Relaxed surfaces of TiW5Ta6 (P2/m)

Miller indices refer to the conventional cell with roughly a = 8.4 Å, b = 4.6 Å, c = 5.6 Å, beta = 109.5°. A slab's termination, or an adsorbate's site, needn't be the most stable one. Unless it was free, the lattice is the bulk crystal's, which may come from another functional.

A (010) slab with Ta8Ti8W2 beyond the crystal's formula (Ta14Ti9W7), relaxed in r2SCAN:
30
Lattice="5.6414 0 0 -2.7587 7.8372 0 0 0 24.0778" pbc="T T F"
Ti 2.821 0 7.437
Ti 4.591 2.538 7.461
Ti -1.708 5.299 7.461
Ti 0 0 7.624
Ta 1.789 2.565 7.567
Ta 1.094 5.272 7.567
W 0.944 1.312 9.742
Ta 0.02 3.869 9.731
Ta 2.862 3.968 9.731
W 1.938 6.526 9.742
Ta 3.775 1.271 9.791
Ta -0.893 6.567 9.791
Ti 0 0 12.039
W 2.821 0 12.039
Ta 1.873 2.555 12.039
W 4.692 2.659 12.039
W -1.809 5.179 12.039
Ta 1.01 5.282 12.039
W 0.944 1.312 14.336
Ta 3.775 1.271 14.287
Ta 0.02 3.869 14.347
Ta 2.862 3.968 14.347
W 1.938 6.526 14.336
Ta -0.893 6.567 14.287
Ti 0 0 16.454
Ta 1.789 2.565 16.511
Ta 1.094 5.272 16.511
Ti 2.821 0 16.641
Ti 4.591 2.538 16.617
Ti -1.708 5.299 16.617

A (010) slab with Ta8Ti6W4 beyond the crystal's formula (Ta14Ti7W9), relaxed in r2SCAN:
30
Lattice="5.6414 0 0 -2.7587 7.8372 0 0 0 24.0778" pbc="T T F"
Ti 2.85 0.031 7.431
Ta 1.877 2.602 7.544
Ti -1.72 5.11 7.46
Ti -0.008 0.141 7.58
W 4.699 2.584 7.582
Ta 1.075 5.261 7.558
W 0.986 1.315 9.748
Ta 0.023 3.876 9.741
W 1.942 6.545 9.718
Ta 3.799 1.292 9.792
Ta 2.846 3.991 9.766
Ta -0.885 6.568 9.762
Ti 0 0 12.039
W 2.821 0 12.039
Ta 1.88 2.542 12.045
W 4.699 2.65 12.05
W -1.816 5.187 12.028
Ta 1.003 5.295 12.033
Ta 3.767 1.269 14.315
Ta 0.036 3.846 14.312
Ta 2.859 3.962 14.337
Ta -0.916 6.546 14.286
W 1.897 6.522 14.329
W 0.941 1.293 14.36
Ta 1.807 2.577 16.52
Ta 1.006 5.235 16.534
W -1.816 5.253 16.495
Ti 2.891 7.696 16.498
Ti 4.603 2.727 16.618
Ti 0.033 7.806 16.647

A (010) slab with Ta10Ti5W3 beyond the crystal's formula (Ta16Ti6W8), relaxed in r2SCAN:
30
Lattice="5.6414 0 0 -2.7587 7.8372 0 0 0 24.0778" pbc="T T F"
Ti 0.977 1.308 7.463
Ta 0.03 3.921 7.52
Ta 2.853 3.916 7.52
Ti 1.906 6.529 7.463
Ta 3.806 1.355 7.606
Ta -0.923 6.482 7.606
W 2.821 0 9.714
W -0.917 2.642 9.746
W 3.8 5.195 9.746
Ti 0 0 9.786
Ta 1.889 2.554 9.779
Ta 0.993 5.283 9.779
W 0.965 1.305 12.039
Ta 3.797 1.263 12.039
Ta 0.028 3.846 12.039
Ta 2.855 3.992 12.039
W 1.917 6.532 12.039
Ta -0.914 6.574 12.039
Ti 0 0 14.292
W -0.917 2.642 14.331
Ta 1.889 2.554 14.299
W 3.8 5.195 14.331
Ta 0.993 5.283 14.299
W 2.821 0 14.364
Ta 3.806 1.355 16.472
Ta -0.923 6.482 16.472
Ti 0.977 1.308 16.615
Ta 0.03 3.921 16.558
Ta 2.853 3.916 16.558
Ti 1.906 6.529 16.615

A (010) slab with Ta4Ti8 beyond the crystal's formula (Ta28Ti12W20), relaxed in r2SCAN:
60
Lattice="8.3086 0 0 3.7462 10.6427 0 0 0 24.0778" pbc="T T F"
Ti 0.937 2.661 7.41
Ti 4.8 5.353 7.436
Ti 9.127 10.611 7.436
Ta 8.42 7.858 7.536
Ta 5.508 8.106 7.536
W 2.743 0.041 7.575
Ta 3.695 2.587 7.551
Ta 6.486 2.734 7.551
W 7.439 5.281 7.575
Ti 10.119 5.419 7.589
W 2.81 7.982 7.571
Ti 3.809 10.545 7.589
W 7.394 1.349 9.701
W 2.788 3.972 9.701
Ta 6.533 6.627 9.734
Ta 7.395 9.337 9.734
Ta 1.818 1.325 9.781
Ta 4.686 1.316 9.768
Ta 5.496 4.005 9.768
Ta 8.364 3.996 9.781
Ta 3.695 6.651 9.762
W 9.264 6.653 9.782
W 4.664 9.311 9.782
Ta 10.233 9.313 9.762
Ti 0 0 12.039
W 2.816 0.009 12.044
Ta 6.534 2.618 12.041
W 0.937 2.661 12.04
Ta 3.648 2.703 12.041
Ti 1.873 5.321 12.039
W 4.69 5.331 12.034
W 7.365 5.312 12.044
Ta 8.407 7.94 12.037
W 2.81 7.982 12.037
Ta 5.521 8.024 12.037
W 9.238 10.633 12.034
Ta 1.822 1.329 14.316
Ta 4.66 1.305 14.344
W 7.391 1.332 14.296
W 2.791 3.99 14.296
Ta 5.522 4.016 14.344
Ta 8.359 3.992 14.316
Ta 3.691 6.646 14.297
Ta 6.559 6.638 14.31
Ta 7.369 9.326 14.31
Ta 10.237 9.317 14.297
W 9.267 6.671 14.377
W 4.661 9.293 14.377
Ti 8.246 0.098 16.489
Ta 6.547 2.536 16.542
W 0.937 2.661 16.506
Ta 3.635 2.785 16.542
Ti 1.936 5.223 16.489
W 4.616 5.362 16.502
Ta 5.568 7.909 16.527
Ta 8.359 8.055 16.527
W 9.312 10.602 16.502
Ti 2.927 0.032 16.642
Ti 7.254 5.289 16.642
Ti 2.81 7.982 16.668

A (010) slab with Ta14Ti7W3 beyond the crystal's formula (Ta32Ti10W18), relaxed in r2SCAN:
60
Lattice="8.3086 0 0 3.7462 10.6427 0 0 0 24.0778" pbc="T T F"
Ti 7.389 1.333 7.438
Ti 2.795 3.97 7.441
Ta 4.609 1.32 7.522
Ta 5.561 3.997 7.508
Ta 6.513 6.641 7.498
Ti 9.291 6.682 7.455
Ta 7.375 9.302 7.518
Ta 1.854 1.207 7.597
Ta 8.3 4.031 7.605
Ta 3.784 6.708 7.567
W 4.671 9.297 7.588
Ta 10.274 9.333 7.59
W 5.519 0.004 9.734
W 0.937 2.653 9.708
W 4.672 5.318 9.731
W 7.385 5.329 9.744
W 11.107 7.972 9.746
Ta 6.524 2.63 9.761
Ta 3.656 2.697 9.765
Ti 1.875 5.317 9.774
Ta 8.403 7.947 9.777
Ta 5.535 8.013 9.789
Ti 3.748 10.63 9.798
W 6.559 10.631 9.769
Ta 1.808 1.323 12.035
Ta 4.688 1.306 12.024
W 7.398 1.343 12.022
W 2.787 3.979 12.035
Ta 5.491 4.02 12.029
Ta 8.373 4.003 12.032
Ta 3.681 6.64 12.046
Ta 6.564 6.623 12.049
W 9.268 6.663 12.043
Ta 10.247 9.32 12.042
W 4.657 9.299 12.056
Ta 7.367 9.337 12.053
W 5.496 0.012 14.309
Ti 8.306 0.013 14.28
Ta 6.52 2.63 14.289
W 0.948 2.67 14.332
Ta 3.652 2.696 14.301
W 4.67 5.313 14.334
W 7.383 5.325 14.347
Ti 10.18 5.325 14.304
Ta 8.399 7.946 14.313
Ta 5.531 8.013 14.317
W 6.535 10.639 14.344
W 11.118 7.989 14.37
Ta 1.781 1.309 16.488
W 7.384 1.346 16.49
Ta 8.271 3.935 16.511
Ta 3.755 6.612 16.473
Ta 10.201 9.435 16.481
Ta 4.68 1.341 16.56
Ti 2.764 3.961 16.623
Ta 5.542 4.002 16.58
Ta 6.494 6.646 16.569
Ti 9.26 6.673 16.637
Ti 4.666 9.309 16.64
Ta 7.446 9.323 16.556

A (010) slab with Ta14Ti2W2 beyond the crystal's formula (Ta20Ti3W7), relaxed in r2SCAN:
30
Lattice="5.6414 0 0 -2.7587 7.8372 0 0 0 24.0778" pbc="T T F"
Ta 2.821 0 7.443
Ta 1.858 2.574 7.52
Ta 4.643 2.597 7.457
Ta -1.76 5.241 7.457
Ta 1.025 5.263 7.52
Ti 0 0 7.567
W 0.953 1.311 9.74
Ta 0.027 3.87 9.75
Ta 2.855 3.967 9.75
W 1.93 6.527 9.74
Ta 3.782 1.273 9.788
Ta -0.9 6.564 9.788
Ti 0 0 12.039
W 2.821 0 12.039
Ta 1.877 2.546 12.039
W 4.699 2.655 12.039
W -1.816 5.182 12.039
Ta 1.006 5.291 12.039
W 0.953 1.311 14.338
Ta 3.782 1.273 14.29
Ta 0.027 3.87 14.328
Ta 2.855 3.967 14.328
W 1.93 6.527 14.338
Ta -0.9 6.564 14.29
Ti 0 0 16.511
Ta 2.821 0 16.634
Ta 1.858 2.574 16.558
Ta 4.643 2.597 16.621
Ta -1.76 5.241 16.621
Ta 1.025 5.263 16.558
